Relaxed structures from a DFT study of W(CO)6 adsorbed on a free monolayer of h-BN

They can include metastable forms and reference structures, such as a clean host or a free molecule. Learned potentials proposed many of the starting structures, and made any amorphous part.

A slab (B25C6N25O6W), relaxed in r2SCAN+rVV10 with the first atom held:
63
Lattice="12.5026 0 0 -6.2513 10.8276 0 0 0 21" pbc="T T F"
B 0 1.444 5.028
N 1.251 0.723 5.039
N 3.752 0.722 5.02
N 6.252 0.723 5.031
N 8.753 0.723 5.035
N 11.254 0.722 5.028
B 2.502 1.444 5.022
B 5.002 1.444 5.024
B 7.503 1.444 5.033
B 10.003 1.444 5.031
N 0.001 2.888 5.015
N 2.501 2.888 5.01
N 5.002 2.888 5.016
N 7.503 2.888 5.032
N 10.003 2.888 5.024
B -1.25 3.609 5.022
B 1.251 3.61 5.007
B 3.753 3.609 5.016
B 6.252 3.609 5.028
B 8.753 3.609 5.032
N -1.249 5.053 5.031
N 1.251 5.053 5.006
N 3.751 5.053 5.027
N 6.252 5.053 5.036
N 8.753 5.053 5.038
B -2.5 5.776 5.036
B 0.001 5.776 5.016
B 2.501 5.776 5.014
B 5.002 5.776 5.033
B 7.503 5.775 5.04
N -2.499 7.219 5.037
N 0.001 7.219 5.016
N 2.502 7.219 5.016
N 5.002 7.219 5.037
N 7.503 7.219 5.045
B -3.75 7.941 5.042
B -1.249 7.941 5.029
B 1.251 7.941 5.022
B 3.751 7.941 5.03
B 6.252 7.941 5.043
N -3.75 9.385 5.041
N -1.249 9.385 5.032
N 1.251 9.384 5.031
N 3.752 9.384 5.035
N 6.252 9.385 5.044
B -5 10.106 5.043
B -2.499 10.107 5.032
B 0.001 10.107 5.032
B 2.501 10.107 5.035
B 5.002 10.107 5.037
O -1.041 2.251 8.01
O 3.615 2.282 7.999
O 1.255 6.295 7.999
C -0.193 2.747 8.593
C 2.763 2.767 8.585
C 1.266 5.315 8.586
W 1.282 3.61 9.725
C 1.296 1.944 10.915
C -0.161 4.435 10.92
C 2.723 4.453 10.911
O 1.303 1.018 11.584
O -0.962 4.896 11.592
O 3.525 4.92 11.577

A slab (B25C6N25O6W), relaxed in r2SCAN+rVV10 with the first atom held:
63
Lattice="12.5026 0 0 -6.2513 10.8276 0 0 0 21" pbc="T T F"
B 0 1.444 5.028
N 1.249 0.722 5.015
N 3.75 0.722 5.027
N 6.25 0.722 5.029
N 8.751 0.722 5.01
N 11.251 0.722 5.035
B 2.5 1.444 5.025
B 5 1.444 5.03
B 7.501 1.444 5.021
B 10 1.445 5.017
N -0.001 2.888 5.033
N 2.5 2.888 5.031
N 5 2.888 5.032
N 7.501 2.887 5.025
N 10.001 2.888 5.009
B -1.252 3.609 5.024
B 1.25 3.61 5.031
B 3.75 3.61 5.031
B 6.251 3.609 5.03
B 8.751 3.609 5.021
N -1.251 5.053 5.028
N 1.249 5.053 5.027
N 3.75 5.053 5.026
N 6.25 5.053 5.03
N 8.751 5.053 5.027
B -2.502 5.775 5.028
B -0.001 5.775 5.027
B 2.5 5.776 5.02
B 5 5.775 5.024
B 7.501 5.775 5.029
N -2.502 7.219 5.029
N -0.001 7.219 5.026
N 2.499 7.219 5.006
N 5 7.219 5.015
N 7.501 7.219 5.03
B -3.752 7.941 5.025
B -1.251 7.941 5.027
B 1.25 7.94 5.019
B 3.749 7.939 5.015
B 6.25 7.94 5.024
N -3.752 9.384 5.016
N -1.251 9.384 5.027
N 1.249 9.384 5.024
N 3.75 9.384 5.025
N 6.25 9.384 5.031
B -5.001 10.107 5.021
B -2.502 10.106 5.024
B -0.001 10.106 5.027
B 2.499 10.107 5.018
B 5 10.106 5.029
O 9.645 1.605 8.001
O 3.76 7.801 8.014
O -4.925 10.413 8.02
C 10.195 0.8 8.597
C 4.174 8.686 8.607
C -5.902 10.347 8.611
W 4.9 10.226 9.747
C 11.869 0.907 10.932
C 5.835 8.857 10.948
C 3.231 10.101 10.927
O -0.233 1.745 11.596
O 6.355 8.095 11.622
O 2.302 10.03 11.588

A slab (B25C6N25O6W), relaxed in r2SCAN+rVV10 with the first atom held:
63
Lattice="12.5026 0 0 -6.2513 10.8276 0 0 0 21" pbc="T T F"
B 0 1.444 5.028
N 1.25 0.722 5.025
N 3.75 0.722 5.049
N 11.252 0.722 5.048
B 2.5 1.444 5.029
B 5.001 1.445 5.048
B 10.002 1.445 5.048
N 0 2.887 5.024
N 2.5 2.887 5.025
N 5.001 2.887 5.035
N 10.002 2.887 5.036
B -1.251 3.61 5.032
B 1.25 3.609 5.029
B 3.751 3.61 5.032
B 6.251 3.609 5.044
B 8.752 3.609 5.045
N -1.251 5.053 5.034
N 1.25 5.053 5.049
N 3.75 5.053 5.036
N 6.251 5.053 5.045
N 8.752 5.053 5.045
B -2.501 5.775 5.043
B -0.001 5.775 5.047
B 2.501 5.775 5.048
B 5.001 5.775 5.044
B 7.501 5.775 5.046
N -2.501 7.218 5.049
N 5.001 7.218 5.05
N 7.501 7.219 5.044
B -3.751 7.94 5.044
B 6.251 7.94 5.043
N -3.751 9.384 5.035
N 6.251 9.384 5.034
B -5.001 10.105 5.031
B -2.501 10.105 5.048
B 5.001 10.105 5.047
N 6.251 0.722 5.06
N 8.752 0.722 5.06
B 7.501 1.444 5.057
N 7.501 2.888 5.05
N 0 7.218 5.059
N 2.5 7.218 5.059
B -1.251 7.94 5.056
B 1.25 7.94 5.063
B 3.751 7.94 5.056
N -1.251 9.384 5.059
N 1.25 9.384 5.068
N 3.751 9.384 5.059
B 0 10.106 5.064
B 2.5 10.106 5.064
O -1.068 3.527 8.029
O 3.593 3.48 8.031
O -5.026 10.287 8.026
C 1.232 0.445 8.606
C -0.221 3.024 8.609
C 2.736 2.994 8.611
W 1.248 2.151 9.742
C -0.205 1.332 10.928
C 2.681 1.298 10.929
C 1.267 3.812 10.938
O 3.477 0.823 11.596
O 11.489 0.876 11.595
O 1.279 4.736 11.611
